Relaxed point defects in Sr2La2O5 (Cmce)

Each is one defect in a periodic cell, named by the atoms that it adds and removes. Nearby atoms may have rearranged, and its site needn't be the most stable one. Unless it was free, the lattice is the bulk crystal's, which may come from another functional.

One O vacancy (La24O59Sr24), relaxed in HSE06:
107
Lattice="12.2402 0 0 0 0 -13.6988 -6.1201 10.2205 6.8494" pbc="T T T"
O 4.615 1.003 -12.708
O 7.75 1.098 -12.643
La 6.124 2.251 -11.427
O 10.711 1.056 -11.3
O 6.128 0.002 -10.272
Sr 8.647 0.005 -10.282
O 0.018 3.386 -10.3
Sr 9.708 3.422 -10.268
Sr 2.552 3.487 -10.194
O 4.553 2.343 -9.227
O 7.71 2.33 -9.243
O -1.598 5.712 -9.249
O 1.565 5.761 -9.24
La -0.032 1.14 -9.105
La 6.117 4.548 -9.133
La 6.127 1.151 -7.993
La -0.015 4.551 -7.993
La 6.117 7.954 -7.997
O 1.568 2.346 -7.859
O 10.648 2.354 -7.889
O 4.52 5.721 -7.896
O 7.702 5.733 -7.893
Sr 2.524 0.014 -6.867
Sr -2.535 6.81 -6.854
O -0.006 6.807 -6.853
Sr 2.52 6.801 -6.859
O 12.234 0.003 -6.847
Sr 3.595 3.402 -6.823
O 6.122 3.408 -6.841
Sr 8.645 3.409 -6.846
O 4.536 1.074 -5.815
O 7.712 1.085 -5.812
O -1.587 4.486 -5.817
O 1.588 4.498 -5.808
O -4.56 7.857 -5.827
O 4.524 7.884 -5.843
La 0.003 2.27 -5.695
La 6.122 5.66 -5.705
La -0.001 9.069 -5.714
La 6.123 2.261 -4.567
La -0.004 5.675 -4.575
La 6.087 9.052 -4.573
O 1.587 1.086 -4.461
O 10.658 1.077 -4.454
O 7.706 4.487 -4.461
O -1.582 7.885 -4.463
O 1.589 7.9 -4.457
O 4.535 4.476 -4.45
Sr 8.645 0.008 -3.429
O -0.006 3.412 -3.426
Sr 2.526 3.403 -3.408
Sr 9.708 3.415 -3.424
Sr -3.601 6.811 -3.436
Sr 3.584 6.809 -3.427
O 6.112 6.81 -3.419
Sr -2.493 10.191 -3.414
O 4.525 2.304 -2.394
O 7.705 2.334 -2.389
O -1.598 5.735 -2.393
O 1.578 5.752 -2.398
O 4.514 9.136 -2.379
O -4.537 9.169 -2.408
La -0.005 1.146 -2.28
La 6.101 4.549 -2.268
La 0.007 7.963 -2.281
La 6.116 1.139 -1.153
La 0.006 4.568 -1.159
La 6.123 7.961 -1.152
O 10.651 2.318 -1.022
O 1.567 2.353 -1.049
O 4.531 5.741 -1.032
O 7.693 5.742 -1.034
O -1.594 9.148 -1.049
O 1.576 9.152 -1.028
O 0.01 0.014 0.01
O 6.108 3.402 0.004
Sr 8.636 3.406 -0.003
Sr -2.533 6.818 -0.008
O -0.012 6.823 -0.01
Sr 2.528 6.812 0
Sr 3.587 10.212 0.007
Sr 3.562 3.376 0.054
O -1.581 4.465 1.037
O 1.574 4.528 1.007
O -4.531 7.906 1.027
O 4.538 7.893 1.035
La -0.063 2.296 1.116
La 6.113 5.669 1.145
La 0 9.076 1.14
La 0.002 5.672 2.271
La 6.126 9.08 2.274
O 4.539 4.489 2.393
O 7.707 4.492 2.386
O -1.582 7.881 2.384
O 1.591 7.898 2.376
Sr -3.595 6.814 3.423
Sr 3.596 6.838 3.421
O 6.12 6.821 3.423
Sr -2.523 10.213 3.4
O 0.003 10.218 3.415
O 4.523 9.14 4.466
O -4.546 9.154 4.455
La 0.002 7.952 4.561
O -1.598 9.106 5.78
O 1.572 9.151 5.816
Sr -3.581 10.207 6.779
Sr 3.59 10.205 6.836
